Relaxed structures from a DFT study of interstitial B at the Σ3 (112)[1-10] symmetric tilt grain boundary in L12 Al3Sc

They can include metastable forms and reference structures, such as a clean host or a free molecule. Learned potentials proposed many of the starting structures, and made any amorphous part.

A periodic cell (Al180BSc60), relaxed in r2SCAN with the first 40 atoms held:
241
Lattice="11.5587 7.0782 0 -11.5587 7.0782 0 0 0 25.6101" pbc="T T T"
Sc 0 2.244 0.125
Sc 0 9.322 0.125
Al -7.167 4.613 0.354
Al -4.392 4.613 0.354
Al 4.392 4.613 0.354
Al 7.167 4.613 0.354
Al -1.486 4.699 0.416
Al 1.485 4.699 0.416
Al -1.486 11.777 0.416
Al 1.485 11.777 0.416
Sc -2.957 2.21 0.86
Sc 2.957 2.21 0.86
Al -5.78 9.195 0.866
Al 5.779 9.195 0.866
Sc -2.957 9.288 0.86
Sc 2.957 9.288 0.86
Al -10.169 7.025 1.826
Al -1.39 7.025 1.826
Al 1.39 7.025 1.826
Al 10.169 7.025 1.826
Al -7.186 6.944 1.862
Al -4.374 6.944 1.862
Al 4.373 6.943 1.862
Al 7.185 6.943 1.862
Al -5.78 4.835 23.697
Sc -2.883 4.805 23.654
Sc 2.883 4.805 23.654
Al 5.779 4.835 23.697
Sc -2.883 11.883 23.654
Sc 2.883 11.883 23.654
Al 0 4.733 23.753
Al 0 11.811 23.753
Al -9.997 7.127 24.718
Al -1.562 7.127 24.718
Al 1.562 7.127 24.718
Al 9.997 7.127 24.718
Al -7.208 7.172 24.718
Al -4.351 7.172 24.718
Al 4.351 7.172 24.718
Al 7.208 7.172 24.718
Al -2.901 4.574 2.743
Al 2.903 4.575 2.742
Al -2.899 11.651 2.744
Al 2.902 11.651 2.743
Sc -5.78 4.565 2.777
Sc 0.001 4.62 2.777
Sc 5.782 4.565 2.777
Sc 0.001 11.694 2.775
Al -1.422 2.223 3.401
Al 1.423 2.224 3.401
Al -1.422 9.3 3.406
Al 1.424 9.301 3.408
Al -7.22 9.281 3.467
Al -4.334 9.283 3.469
Al 4.335 9.281 3.467
Al 7.221 9.282 3.468
Sc -8.673 6.969 4.349
Al 0.002 6.988 4.348
Al 0.001 14.063 4.341
Al -5.78 6.965 4.354
Sc -2.885 6.971 4.354
Sc 2.887 6.97 4.354
Al 5.781 6.965 4.353
Sc 8.675 6.969 4.351
Al -7.226 4.618 5.23
Al -4.334 4.617 5.224
Al -1.444 4.629 5.217
Al 1.448 4.628 5.216
Al 4.338 4.617 5.226
Al 7.23 4.618 5.228
Al -1.443 11.705 5.221
Al 1.446 11.704 5.22
Al -2.884 2.258 5.978
Sc 0.001 2.263 5.959
Al 2.887 2.26 5.977
Sc -5.774 9.322 5.994
Al -2.88 9.339 5.983
Sc 0.001 9.341 5.973
Al 2.883 9.339 5.984
Sc 5.776 9.322 5.994
Al -10.117 6.968 6.847
Al 10.122 6.969 6.847
Al -7.23 6.958 6.854
Al -4.331 6.96 6.856
Al -1.437 6.974 6.862
Al 1.441 6.973 6.861
Al 4.334 6.959 6.856
Al 7.233 6.959 6.854
Al -5.783 4.599 7.747
Al 0.002 4.629 7.735
Al 5.786 4.6 7.746
Al 0.002 11.698 7.746
Sc -2.898 4.621 7.751
Sc 2.902 4.621 7.75
Sc -2.883 11.694 7.774
Sc 2.887 11.694 7.774
Al -1.438 2.256 8.447
Al 1.443 2.256 8.448
Al -7.22 9.31 8.46
Al -4.327 9.303 8.471
Al -1.433 9.322 8.472
Al 1.436 9.324 8.473
Al 4.33 9.303 8.47
Al 7.222 9.311 8.462
Sc -5.785 6.957 9.338
Sc 5.787 6.957 9.337
Sc 0.002 14.074 9.338
Al -8.659 6.975 9.353
Al -2.902 6.965 9.375
Sc 0.002 6.991 9.398
Al 2.906 6.964 9.376
Al 8.663 6.976 9.353
Al -1.496 4.709 10.347
Al 1.501 4.709 10.348
Al -1.486 11.808 10.427
Al 1.489 11.806 10.427
Al -7.2 4.67 10.499
Al -4.359 4.667 10.467
Al 4.365 4.668 10.464
Al 7.206 4.67 10.497
Sc -2.884 2.285 10.823
Sc 2.889 2.286 10.824
Sc -2.881 9.36 10.843
Sc 2.884 9.359 10.845
Al 0.002 2.366 10.875
Al -5.777 9.332 10.889
Al 5.781 9.332 10.889
Al 0.001 9.455 10.932
Al -7.221 6.992 11.921
Al -4.352 6.984 11.912
Al -1.558 7.041 11.907
Al 1.562 7.043 11.908
Al 4.355 6.984 11.913
Al 7.225 6.993 11.918
Al -10.021 7.079 11.899
Al 10.026 7.079 11.899
Sc 0.002 4.857 12.895
Sc 0.002 12.06 13.046
Al -1.454 2.358 13.18
Al 1.459 2.359 13.182
Al -7.169 9.511 13.162
Al -4.388 9.519 13.157
Al -1.465 9.478 13.214
Al 1.471 9.48 13.216
Al 4.392 9.52 13.157
Al 7.174 9.513 13.161
B 0.004 0.639 13.448
Sc -2.937 4.83 13.657
Sc 2.94 4.829 13.659
Al -5.758 4.943 13.662
Al 5.761 4.941 13.664
Sc -2.988 11.918 13.661
Sc 2.991 11.917 13.662
Al -1.387 7.118 14.62
Al 1.391 7.116 14.621
Al -7.157 7.198 14.667
Al -4.354 7.195 14.663
Al 4.359 7.195 14.664
Al 7.16 7.199 14.665
Al 10.054 7.05 14.758
Al -10.047 7.05 14.758
Al -2.907 2.485 15.549
Al -2.897 9.568 15.545
Al 2.9 9.566 15.547
Sc 0.001 2.366 15.555
Al 2.908 2.484 15.553
Sc 0.001 9.521 15.59
Sc -5.774 9.584 15.58
Sc 5.778 9.584 15.58
Al -1.407 4.825 16.206
Al 1.411 4.826 16.208
Al -7.217 4.865 16.285
Al -4.325 4.866 16.272
Al 4.327 4.863 16.274
Al 7.221 4.866 16.285
Al -1.433 11.891 16.255
Al 1.436 11.891 16.256
Al 0.001 0.069 17.234
Sc -8.669 7.182 17.19
Al -5.769 7.187 17.163
Sc -2.876 7.178 17.161
Al 0.001 7.152 17.153
Sc 2.878 7.175 17.162
Al 5.773 7.187 17.163
Sc 8.671 7.183 17.187
Al 1.443 2.45 18.035
Al -1.442 2.451 18.034
Al -7.224 9.537 18.035
Al -4.331 9.535 18.034
Al -1.445 9.518 18.033
Al 1.445 9.516 18.035
Al 4.331 9.534 18.033
Al 7.224 9.537 18.036
Sc -5.775 4.833 18.805
Al -2.876 4.813 18.791
Sc 0.001 4.809 18.782
Al 2.877 4.814 18.791
Sc 5.776 4.833 18.805
Al -2.884 11.889 18.804
Sc 0.001 11.872 18.818
Al 2.885 11.889 18.805
Al -10.118 7.182 19.69
Al -7.225 7.198 19.675
Al -4.323 7.197 19.666
Al -1.437 7.179 19.676
Al 1.437 7.178 19.676
Al 4.325 7.196 19.665
Al 7.227 7.198 19.674
Al 10.118 7.183 19.69
Sc -2.896 2.466 20.574
Al 0 2.458 20.554
Sc 2.896 2.465 20.575
Sc -2.892 9.541 20.572
Al 0 9.528 20.564
Sc 2.892 9.54 20.572
Al -5.778 9.561 20.558
Al 5.778 9.561 20.558
Al -1.431 4.829 21.286
Al 1.431 4.831 21.285
Al -7.225 4.852 21.282
Al -4.329 4.854 21.278
Al 4.33 4.855 21.279
Al 7.227 4.853 21.28
Al -1.433 11.905 21.294
Al 1.434 11.906 21.294
Sc -5.776 7.206 22.145
Sc 5.777 7.206 22.144
Sc 0.001 0.096 22.214
Al -8.653 7.202 22.198
Al -2.902 7.2 22.191
Sc 0 7.173 22.214
Al 2.902 7.2 22.192
Al 8.653 7.203 22.196
Al -1.495 2.383 23.18
Al 1.495 2.383 23.182
Al -1.495 9.46 23.182
Al 1.495 9.46 23.182
Al -7.2 9.495 23.293
Al -4.36 9.495 23.287
Al 4.359 9.494 23.287
Al 7.197 9.496 23.288

A periodic cell (Al180BSc60), relaxed in r2SCAN with the first 40 atoms held:
241
Lattice="11.5587 7.0782 0 -11.5587 7.0782 0 0 0 25.6101" pbc="T T T"
Sc 0 2.244 0.125
Sc 0 9.322 0.125
Al -7.167 4.613 0.354
Al -4.392 4.613 0.354
Al 4.392 4.613 0.354
Al 7.167 4.613 0.354
Al -1.486 4.699 0.416
Al 1.485 4.699 0.416
Al -1.486 11.777 0.416
Al 1.485 11.777 0.416
Sc -2.957 2.21 0.86
Sc 2.957 2.21 0.86
Al -5.78 9.195 0.866
Al 5.779 9.195 0.866
Sc -2.957 9.288 0.86
Sc 2.957 9.288 0.86
Al -10.169 7.025 1.826
Al -1.39 7.025 1.826
Al 1.39 7.025 1.826
Al 10.169 7.025 1.826
Al -7.186 6.944 1.862
Al -4.374 6.944 1.862
Al 4.373 6.943 1.862
Al 7.185 6.943 1.862
Al -5.78 4.835 23.697
Sc -2.883 4.805 23.654
Sc 2.883 4.805 23.654
Al 5.779 4.835 23.697
Sc -2.883 11.883 23.654
Sc 2.883 11.883 23.654
Al 0 4.733 23.753
Al 0 11.811 23.753
Al -9.997 7.127 24.718
Al -1.562 7.127 24.718
Al 1.562 7.127 24.718
Al 9.997 7.127 24.718
Al -7.208 7.172 24.718
Al -4.351 7.172 24.718
Al 4.351 7.172 24.718
Al 7.208 7.172 24.718
Al -2.9 4.581 2.742
Al 2.899 4.582 2.746
Al -2.903 11.66 2.743
Al 2.899 11.658 2.738
Sc -5.78 4.568 2.775
Sc 0.001 4.625 2.779
Sc 5.777 4.569 2.779
Sc -0.003 11.701 2.774
Al -1.428 2.231 3.405
Al 1.418 2.232 3.404
Al -1.426 9.306 3.406
Al 1.417 9.307 3.403
Al -7.225 9.288 3.467
Al -4.338 9.289 3.469
Al 4.333 9.286 3.466
Al 7.221 9.288 3.466
Al -5.781 6.975 4.348
Al -0.002 6.995 4.35
Al -0.006 14.077 4.343
Sc -8.679 6.98 4.35
Sc -2.884 6.981 4.358
Sc 2.881 6.98 4.363
Al 5.775 6.975 4.354
Sc 8.668 6.983 4.357
Al -7.226 4.626 5.213
Al -4.327 4.626 5.215
Al -1.444 4.641 5.22
Al 1.441 4.639 5.223
Al 4.331 4.631 5.231
Al 7.22 4.633 5.228
Al -1.453 11.716 5.215
Al 1.433 11.715 5.202
Al -2.888 2.275 5.984
Sc -0.011 2.278 5.974
Al 2.876 2.278 5.983
Sc -5.781 9.334 5.996
Al 2.876 9.348 5.981
Sc 5.777 9.335 5.997
Al -2.884 9.353 5.982
Sc -0.005 9.354 5.973
Al -10.137 6.998 6.85
Al -7.238 6.982 6.838
Al -4.326 6.975 6.853
Al -1.44 6.988 6.869
Al 1.436 6.994 6.876
Al 4.324 6.981 6.867
Al 7.219 6.982 6.867
Al 10.104 6.994 6.86
Al -5.782 4.618 7.724
Al -0.005 4.648 7.746
Al -0.024 11.723 7.731
Sc 2.861 11.715 7.699
Sc -2.9 4.634 7.76
Sc 2.89 4.644 7.761
Al 5.774 4.628 7.756
Sc -2.903 11.717 7.755
Al -1.446 2.281 8.479
Al 1.424 2.281 8.472
Al -7.235 9.335 8.461
Al -4.329 9.336 8.468
Al -1.441 9.346 8.479
Al 4.315 9.339 8.464
Al 1.424 9.354 8.492
Al 7.205 9.352 8.494
Al -8.68 7.004 9.342
Sc -5.765 7.006 9.306
Al -2.898 6.974 9.383
Sc 0.001 7.007 9.404
Al 2.895 7.011 9.404
Sc 5.761 7.001 9.356
Al 8.633 6.984 9.388
Sc -0.032 14.1 9.384
Al -7.258 4.759 10.126
Al 1.41 11.8 10.272
Al -1.492 4.713 10.361
Al 1.489 4.721 10.361
Al 4.356 4.686 10.448
Al -1.511 11.794 10.355
Al 7.189 4.688 10.466
Al -4.408 4.681 10.628
Sc 2.88 2.301 10.844
Sc -2.865 2.295 10.863
Al 0.004 2.369 10.946
Al -5.788 9.366 10.882
Sc -2.892 9.367 10.855
Al 5.804 9.373 10.947
Sc 2.92 9.477 10.917
Al -0.004 9.443 10.951
Al -9.991 7.023 11.887
Al -7.197 6.981 11.857
Al -4.346 7.018 11.909
Al -1.551 7.036 11.917
Al 1.57 7.043 11.918
Al 4.33 6.955 11.937
Al 7.21 7.006 11.931
Al 10.003 7.032 11.915
B 4.654 10.982 11.993
Sc 0.012 4.816 12.922
Sc 0.016 11.889 12.884
Al 1.49 2.346 13.221
Al -1.457 2.356 13.238
Al -1.474 9.449 13.232
Al -7.174 9.512 13.161
Al -4.392 9.518 13.169
Al 7.217 9.528 13.21
Al 4.361 9.337 13.292
Al 1.427 9.423 13.255
Al -5.735 4.851 13.61
Sc 3.01 11.854 13.604
Sc -2.921 4.844 13.676
Sc 2.959 4.837 13.673
Al 5.782 4.928 13.682
Sc -2.954 11.931 13.657
Al -10.149 7.086 14.609
Al -1.378 7.113 14.632
Al 1.398 7.099 14.643
Al 10.196 7.1 14.632
Al -7.17 7.154 14.62
Al 4.399 7.114 14.723
Al -4.362 7.172 14.653
Al 7.207 7.176 14.69
Al 2.907 2.473 15.545
Sc 0.021 2.433 15.594
Al -2.868 2.472 15.575
Sc -0.008 9.51 15.612
Sc 5.811 9.527 15.64
Sc -5.778 9.552 15.58
Al -2.899 9.562 15.553
Al 2.899 9.554 15.58
Al -7.201 4.835 16.249
Al -1.402 4.833 16.22
Al 1.432 4.83 16.224
Al -1.413 11.91 16.217
Al 1.443 11.903 16.203
Al -4.306 4.829 16.29
Al 4.334 4.825 16.302
Al 7.231 4.846 16.282
Al -5.774 7.157 17.146
Al 0.018 0.065 17.154
Al 0.006 7.147 17.167
Sc -8.66 7.16 17.152
Sc -2.879 7.164 17.157
Sc 2.893 7.163 17.18
Al 5.797 7.159 17.194
Sc 8.692 7.159 17.173
Al -1.43 2.432 18.035
Al 1.455 2.428 18.031
Al -7.22 9.514 18.03
Al -4.329 9.518 18.032
Al -1.444 9.512 18.037
Al 1.448 9.508 18.045
Al 4.339 9.518 18.053
Al 7.244 9.513 18.059
Sc -5.771 4.817 18.8
Al -2.872 4.804 18.796
Sc 0.012 4.799 18.788
Al 2.888 4.804 18.804
Sc 5.785 4.815 18.815
Al -2.874 11.88 18.799
Sc 0.008 11.876 18.781
Al 2.889 11.881 18.79
Al -10.111 7.168 19.671
Al -7.227 7.18 19.66
Al -4.322 7.184 19.663
Al -1.437 7.172 19.677
Al 1.445 7.171 19.686
Al 4.335 7.184 19.678
Al 7.243 7.181 19.678
Al 10.131 7.171 19.678
Al 0.008 2.447 20.558
Sc -2.884 2.456 20.578
Sc 2.899 2.454 20.568
Al -5.776 9.549 20.556
Sc -2.892 9.534 20.57
Al 0.004 9.525 20.559
Sc 2.897 9.534 20.576
Al 5.786 9.552 20.565
Al -7.224 4.846 21.279
Al -4.325 4.848 21.277
Al -1.427 4.823 21.287
Al 1.436 4.823 21.288
Al 4.334 4.845 21.284
Al 7.233 4.845 21.282
Al -1.427 11.899 21.288
Al 1.436 11.902 21.284
Sc -5.776 7.2 22.139
Sc 5.784 7.2 22.149
Sc 0.004 0.09 22.212
Al -8.653 7.195 22.189
Al -2.901 7.196 22.189
Sc 0.002 7.168 22.215
Al 2.906 7.196 22.194
Al 8.661 7.195 22.192
Al -1.492 2.38 23.182
Al 1.495 2.38 23.178
Al -1.494 9.459 23.179
Al 1.494 9.459 23.18
Al -7.199 9.491 23.287
Al -4.359 9.492 23.288
Al 4.359 9.492 23.293
Al 7.201 9.493 23.292

A periodic cell (Al180BSc60), relaxed in r2SCAN with the first 40 atoms held:
241
Lattice="11.5587 7.0782 0 -11.5587 7.0782 0 0 0 25.6101" pbc="T T T"
Sc 0 2.244 0.125
Sc 0 9.322 0.125
Al -7.167 4.613 0.354
Al -4.392 4.613 0.354
Al 4.392 4.613 0.354
Al 7.167 4.613 0.354
Al -1.486 4.699 0.416
Al 1.485 4.699 0.416
Al -1.486 11.777 0.416
Al 1.485 11.777 0.416
Sc -2.957 2.21 0.86
Sc 2.957 2.21 0.86
Al -5.78 9.195 0.866
Al 5.779 9.195 0.866
Sc -2.957 9.288 0.86
Sc 2.957 9.288 0.86
Al -10.169 7.025 1.826
Al -1.39 7.025 1.826
Al 1.39 7.025 1.826
Al 10.169 7.025 1.826
Al -7.186 6.944 1.862
Al -4.374 6.944 1.862
Al 4.373 6.943 1.862
Al 7.185 6.943 1.862
Al -5.78 4.835 23.697
Sc -2.883 4.805 23.654
Sc 2.883 4.805 23.654
Al 5.779 4.835 23.697
Sc -2.883 11.883 23.654
Sc 2.883 11.883 23.654
Al 0 4.733 23.753
Al 0 11.811 23.753
Al -9.997 7.127 24.718
Al -1.562 7.127 24.718
Al 1.562 7.127 24.718
Al 9.997 7.127 24.718
Al -7.208 7.172 24.718
Al -4.351 7.172 24.718
Al 4.351 7.172 24.718
Al 7.208 7.172 24.718
Al -2.899 4.582 2.74
Al 2.902 4.58 2.74
Al -2.9 11.659 2.74
Al 2.902 11.658 2.74
Sc -5.778 4.572 2.774
Sc 0.002 4.625 2.776
Sc 5.78 4.571 2.78
Sc -0.001 11.703 2.777
Al -1.415 2.226 3.39
Al 1.425 2.232 3.401
Al -1.424 9.309 3.4
Al 1.415 9.306 3.39
Al -7.221 9.289 3.464
Al -4.335 9.29 3.466
Al 4.337 9.285 3.453
Al 7.224 9.287 3.454
Sc -8.676 6.982 4.35
Al -5.778 6.98 4.348
Al 0.003 6.997 4.341
Sc 2.886 6.977 4.349
Al 5.78 6.97 4.348
Al 0 14.074 4.343
Sc -2.88 6.985 4.351
Sc 8.675 6.979 4.35
Al -7.221 4.64 5.217
Al -4.334 4.641 5.215
Al -1.438 4.642 5.212
Al 1.448 4.636 5.211
Al 4.337 4.63 5.225
Al 7.226 4.63 5.224
Al -1.443 11.716 5.214
Al 1.441 11.72 5.212
Al -2.87 2.277 5.948
Sc 5.781 9.336 5.946
Al 2.873 9.356 5.949
Sc 0.001 2.274 5.967
Al 2.885 2.272 5.982
Sc -5.778 9.341 5.993
Al -2.881 9.349 5.981
Sc 0.001 9.352 5.967
Al -7.225 6.98 6.845
Al -4.33 6.981 6.846
Al -10.124 6.988 6.856
Al -1.432 6.99 6.856
Al 1.452 6.993 6.862
Al 4.345 6.967 6.853
Al 7.217 6.967 6.854
Al 10.111 6.993 6.863
Sc -2.878 4.648 7.731
Al 0.001 4.634 7.734
Sc 2.884 4.625 7.737
Sc -2.881 11.704 7.738
Al 0.002 11.712 7.733
Sc 2.883 11.726 7.73
Al -5.778 4.619 7.751
Al 5.781 4.651 7.763
Al 4.256 9.295 8.346
Al 7.305 9.295 8.348
Al -1.43 2.269 8.48
Al 1.426 2.267 8.477
Al -7.225 9.336 8.466
Al -4.331 9.335 8.468
Al -1.423 9.344 8.476
Al 1.434 9.347 8.48
Sc -5.778 7.008 9.325
Al -8.667 6.998 9.353
Al -2.889 6.998 9.354
Sc 0.002 6.989 9.394
Al 2.899 6.955 9.363
Al 8.661 6.955 9.367
Sc 0 14.067 9.396
Sc 5.78 7.106 9.453
Al -1.476 4.678 10.341
Al 1.479 4.69 10.342
Al -1.477 11.769 10.347
Al 1.48 11.755 10.34
Al 4.371 4.657 10.368
Al 7.192 4.658 10.37
Al 5.782 9.841 10.45
Al -7.313 4.814 10.495
Al -4.24 4.814 10.5
Sc -2.974 2.254 10.831
Sc 2.977 9.332 10.833
Sc -2.876 9.368 10.85
Sc 2.879 2.29 10.852
Al -5.778 9.369 10.898
Al -0.023 2.335 10.952
Al 0.025 9.414 10.951
B 5.778 8.293 11.784
Al -9.988 7.015 11.9
Al -7.201 7.031 11.93
Al -4.356 7.032 11.929
Al -1.569 7.013 11.899
Al 1.553 7.016 11.914
Al 10.008 7.013 11.916
Al 4.295 6.779 12.026
Al 7.265 6.781 12.024
Sc -0.008 4.801 12.916
Sc 0.014 11.879 12.917
Al -1.518 2.338 13.208
Al 1.478 2.353 13.224
Al -1.473 9.432 13.222
Al 1.524 9.416 13.21
Al 4.454 9.417 13.181
Al 7.106 9.418 13.18
Al -7.174 9.522 13.181
Al -4.38 9.522 13.181
Sc -2.985 4.807 13.629
Sc 2.988 11.884 13.63
Sc 2.953 4.828 13.728
Al -5.777 4.897 13.713
Sc -2.949 11.909 13.726
Al 5.78 4.91 13.798
Al -10.158 7.095 14.62
Al -1.396 7.096 14.62
Al 1.388 7.098 14.643
Al 10.175 7.1 14.643
Al -7.186 7.176 14.668
Al -4.369 7.177 14.669
Al 4.375 7.16 14.78
Al 7.187 7.161 14.778
Sc -0.015 2.435 15.579
Al -2.91 2.457 15.564
Al 2.892 2.471 15.564
Sc 0.016 9.514 15.578
Al 2.912 9.534 15.566
Sc -5.778 9.571 15.599
Al -2.891 9.551 15.563
Sc 5.781 9.553 15.651
Al -1.433 4.831 16.211
Al 1.412 4.827 16.241
Al -1.41 11.905 16.241
Al 1.436 11.91 16.211
Al -7.228 4.84 16.28
Al -4.329 4.842 16.278
Al 4.325 4.839 16.338
Al 7.236 4.841 16.336
Al 0.011 0.071 17.159
Al -0.009 7.149 17.158
Sc -8.67 7.162 17.169
Al -5.778 7.168 17.161
Sc -2.887 7.164 17.168
Sc 2.869 7.161 17.209
Al 5.781 7.164 17.23
Sc 8.692 7.163 17.208
Al -1.442 2.44 18.037
Al 1.439 2.433 18.032
Al -7.229 9.519 18.044
Al -4.33 9.52 18.046
Al -1.439 9.513 18.032
Al 1.442 9.516 18.037
Al 4.326 9.521 18.064
Al 7.233 9.522 18.065
Sc -5.779 4.82 18.807
Al -2.881 4.807 18.8
Sc -0.004 4.804 18.792
Al 2.875 4.801 18.817
Sc 5.78 4.812 18.844
Al -2.875 11.879 18.818
Sc 0.006 11.882 18.791
Al 2.882 11.886 18.8
Al -10.116 7.176 19.68
Al -7.232 7.185 19.671
Al -4.326 7.186 19.671
Al -1.442 7.177 19.68
Al 1.432 7.175 19.69
Al 4.325 7.185 19.692
Al 7.235 7.185 19.692
Al 10.127 7.177 19.69
Al 0.001 2.449 20.56
Sc -2.891 2.46 20.58
Sc 2.893 2.458 20.577
Sc -2.894 9.536 20.577
Al -0.001 9.528 20.56
Sc 2.891 9.538 20.581
Al -5.78 9.551 20.57
Al 5.779 9.557 20.575
Al -7.228 4.849 21.283
Al -1.433 4.826 21.29
Al 1.428 4.823 21.292
Al 4.329 4.846 21.293
Al 7.232 4.846 21.291
Al -4.33 4.851 21.281
Al -1.428 11.901 21.292
Al 1.433 11.905 21.289
Sc -5.779 7.201 22.145
Sc 0.003 0.093 22.216
Al -8.655 7.198 22.194
Al -2.904 7.198 22.193
Sc -0.002 7.171 22.217
Al 2.902 7.2 22.2
Sc 5.78 7.202 22.153
Al 8.657 7.2 22.2
Al -1.494 2.382 23.184
Al 1.494 2.381 23.183
Al -1.495 9.459 23.183
Al 1.493 9.46 23.185
Al -7.2 9.492 23.293
Al -4.359 9.493 23.293
Al 4.359 9.494 23.294
Al 7.197 9.495 23.294
